Relaxed structures: I4/mcm KN3(100) on P-31m InSiTe3(0001)

2 cells of KN3(100) on 2 of InSiTe3(0001), with [001] along [11-20]; the film is strained by +2.5% and +1.2% in the plane and +0.5% along its normal. The learned potential PET-MAD placed the film on the substrate, for up to three pairs of terminations. DFT then relaxed up to 6 Å on each side of the interface, with the rest of the substrate held and the rest of the film rigid, and the same atoms of each slab alone.

The interface (16 In, 24 K, 72 N, 16 Si and 48 Te atoms), relaxed in r2SCAN+rVV10:
176
Lattice="7.0799 0 0 0 12.2628 0 0 0 57.6" pbc="T T F"
Te 1.199 2.07 6.522
Te 4.736 4.049 6.519
Te 1.137 6.126 6.521
Te 4.739 8.202 6.522
Te 1.196 10.18 6.519
Te 4.677 12.258 6.521
Si 3.537 6.126 7.26
Si 7.077 12.258 7.26
In 3.541 2.046 8.411
In 0.002 4.087 8.411
In 0.001 8.178 8.411
In 3.542 10.218 8.411
Si 0 0 9.56
Si 3.54 6.132 9.56
Te 2.398 0 10.3
Te 5.881 2.077 10.3
Te 2.341 4.055 10.3
Te 5.938 6.131 10.3
Te 2.341 8.208 10.3
Te 5.881 10.186 10.3
Te 4.682 0 13.711
Te 1.199 2.077 13.711
Te 4.739 4.055 13.711
Te 1.142 6.131 13.711
Te 4.739 8.208 13.711
Te 1.199 10.186 13.711
Si 0 0 14.453
Si 3.54 6.131 14.453
In 3.54 2.044 15.608
In 0 4.088 15.608
In 0 8.175 15.608
In 3.54 10.219 15.608
Si 0 0 16.764
Si 3.54 6.131 16.764
Te 2.398 0 17.506
Te 5.881 2.077 17.506
Te 2.341 4.055 17.506
Te 5.938 6.131 17.506
Te 2.341 8.208 17.506
Te 5.881 10.186 17.506
Te 4.682 0 20.917
Te 1.199 2.077 20.917
Te 4.739 4.055 20.917
Te 1.142 6.131 20.917
Te 4.739 8.208 20.917
Te 1.199 10.186 20.917
Si 0 0 21.659
Si 3.54 6.131 21.659
In 3.54 2.044 22.814
In 0 4.088 22.814
In 0 8.175 22.814
In 3.54 10.219 22.814
Si 0 0 23.97
Si 3.54 6.131 23.97
Te 2.398 0 24.712
Te 5.881 2.077 24.712
Te 2.341 4.055 24.712
Te 5.938 6.131 24.712
Te 2.341 8.208 24.712
Te 5.881 10.186 24.712
Te 4.69 0.008 28.09
Te 1.201 2.073 28.092
Te 4.716 4.063 28.078
Te 1.113 6.111 28.068
Te 4.724 8.202 28.097
Te 1.181 10.19 28.069
Si 0.01 0.002 28.845
Si 3.51 6.13 28.824
In 3.545 2.035 29.976
In 7.039 4.088 29.979
In 7.074 8.15 29.959
In 3.508 10.232 29.96
Si 3.518 6.137 31.133
Si 0.028 12.256 31.156
Te 2.332 4.05 31.844
Te 2.282 8.205 31.835
Te 5.914 2.077 31.864
Te 5.903 6.126 31.896
Te 5.878 10.185 31.854
Te 2.442 12.252 31.87
N 4.196 8.066 34.64
N 0.427 12.16 34.622
N 4.047 1.941 34.678
N 0.746 6.024 34.652
N 0.505 0.849 35.295
N 4.06 0.975 35.334
K 5.91 3.996 35.322
N 0.685 6.984 35.315
N 4.162 7.107 35.306
K 2.338 10.123 35.31
K 2.366 3.965 35.509
K 5.878 10.097 35.509
N 0.581 1.81 35.984
N 4.131 6.138 35.988
N 0.624 7.954 35.994
N 4.072 12.26 36.006
N 4.173 3.131 37.548
N 0.542 4.829 37.54
N 4.041 9.257 37.54
N 0.648 10.965 37.533
K 5.897 0.906 38.193
K 5.884 7.052 38.193
K 2.36 0.916 38.301
K 2.34 7.041 38.297
N 0.56 3.984 38.359
N 4.15 3.977 38.365
N 0.616 10.121 38.352
N 4.078 10.101 38.358
N 0.579 3.135 39.173
N 4.125 4.827 39.178
N 0.583 9.274 39.168
N 4.117 10.95 39.172
N 0.34 0.198 40.418
N 4.355 1.629 40.415
N 0.34 6.329 40.418
N 4.355 7.76 40.415
N 0.582 0.915 41.323
N 4.119 0.917 41.325
K 2.354 3.978 41.267
N 0.582 7.047 41.323
N 4.119 7.048 41.325
K 2.354 10.11 41.267
K 5.892 3.981 41.382
K 5.892 10.112 41.382
N 3.884 0.202 42.233
N 0.824 1.631 42.229
N 3.884 6.333 42.233
N 0.824 7.763 42.229
N 3.88 3.263 43.461
N 0.815 4.695 43.458
N 3.88 9.395 43.461
N 0.815 10.826 43.458
K 5.894 0.913 44.31
K 5.894 7.044 44.31
K 2.352 0.915 44.425
N 0.579 3.983 44.368
N 4.122 3.981 44.366
K 2.352 7.046 44.425
N 0.579 10.114 44.368
N 4.122 10.112 44.366
N 0.344 3.267 45.277
N 4.364 4.697 45.272
N 0.344 9.399 45.277
N 4.364 10.828 45.272
N 0.589 0.077 46.534
N 4.111 1.751 46.533
N 0.589 6.208 46.534
N 4.111 7.883 46.533
N 0.589 0.92 47.352
N 4.108 0.912 47.355
K 2.348 3.979 47.434
N 4.108 7.043 47.355
N 0.589 7.051 47.352
K 2.348 10.111 47.434
K 5.89 3.982 47.504
K 5.89 10.113 47.504
N 4.102 0.076 48.181
N 0.59 1.757 48.177
N 4.102 6.207 48.181
N 0.59 7.888 48.177
N 4.098 3.092 49.703
N 0.589 4.871 49.714
N 4.098 9.223 49.703
N 0.589 11.002 49.714
K 2.348 0.911 50.322
K 5.886 0.915 50.314
K 2.348 7.043 50.322
K 5.886 7.046 50.314
N 0.582 3.912 50.411
N 4.111 4.048 50.404
N 0.582 10.043 50.411
N 4.111 10.179 50.404
N 0.574 2.962 51.088
N 4.124 4.992 51.089
N 0.574 9.094 51.088
N 4.124 11.123 51.089

The strained slab of I4/mcm KN3(100) alone (24 K and 72 N atoms), relaxed in r2SCAN+rVV10:
96
Lattice="7.0799 0 0 0 12.2628 0 0 0 30.24" pbc="T T F"
N 4.123 1.944 6.877
N 0.573 6.012 6.877
N 4.122 8.075 6.877
N 0.573 12.143 6.878
N 0.584 0.832 7.553
N 4.11 0.993 7.554
N 0.584 6.963 7.553
N 4.11 7.125 7.554
K 2.348 3.977 7.668
K 5.887 3.979 7.68
K 2.348 10.109 7.669
K 5.887 10.11 7.68
N 0.595 1.794 8.247
N 0.595 7.926 8.248
N 4.097 0.032 8.251
N 4.098 6.163 8.25
N 4.102 3.138 9.799
N 0.592 4.822 9.8
N 4.102 9.269 9.799
N 0.592 10.953 9.801
K 5.886 0.914 10.462
K 5.887 7.045 10.462
K 2.346 0.913 10.55
N 0.586 3.982 10.625
N 4.107 3.977 10.624
K 2.345 7.045 10.55
N 0.586 10.113 10.625
N 4.107 10.109 10.624
N 0.58 3.138 11.444
N 4.112 4.82 11.444
N 0.58 9.269 11.444
N 4.112 10.952 11.444
N 0.337 0.198 12.693
N 4.351 1.629 12.689
N 0.337 6.329 12.693
N 4.351 7.761 12.689
K 2.35 3.979 13.542
K 2.35 10.11 13.542
N 0.578 0.916 13.597
N 4.115 0.917 13.6
N 0.578 7.047 13.597
N 4.115 7.049 13.6
K 5.888 3.981 13.657
K 5.888 10.113 13.657
N 3.88 0.202 14.508
N 0.82 1.631 14.503
N 3.88 6.333 14.508
N 0.82 7.763 14.503
N 3.877 3.264 15.736
N 0.811 4.695 15.732
N 3.877 9.395 15.736
N 0.811 10.826 15.732
K 5.89 0.913 16.585
N 0.575 3.983 16.643
N 4.118 3.981 16.64
K 5.89 7.045 16.585
N 0.575 10.114 16.643
N 4.118 10.113 16.64
K 2.349 0.915 16.7
K 2.349 7.047 16.7
N 4.36 4.697 17.547
N 4.36 10.829 17.547
N 0.34 3.268 17.551
N 0.34 9.399 17.551
N 0.585 0.077 18.809
N 4.107 1.752 18.808
N 0.585 6.209 18.809
N 4.107 7.883 18.808
N 0.585 0.92 19.627
N 4.104 0.912 19.63
N 4.104 7.044 19.63
N 0.585 7.052 19.627
K 2.344 3.98 19.708
K 2.344 10.111 19.708
K 5.886 3.982 19.778
K 5.886 10.113 19.778
N 4.098 0.076 20.456
N 0.586 1.758 20.452
N 4.098 6.207 20.456
N 0.586 7.889 20.452
N 4.094 3.092 21.977
N 0.585 4.871 21.989
N 4.094 9.224 21.977
N 0.585 11.002 21.989
K 2.344 0.912 22.597
K 5.882 0.915 22.588
K 2.344 7.043 22.597
K 5.882 7.047 22.588
N 0.578 3.912 22.685
N 4.107 4.048 22.678
N 0.578 10.043 22.685
N 4.107 10.18 22.678
N 0.57 2.963 23.363
N 4.12 4.992 23.363
N 0.57 9.094 23.363
N 4.12 11.123 23.363
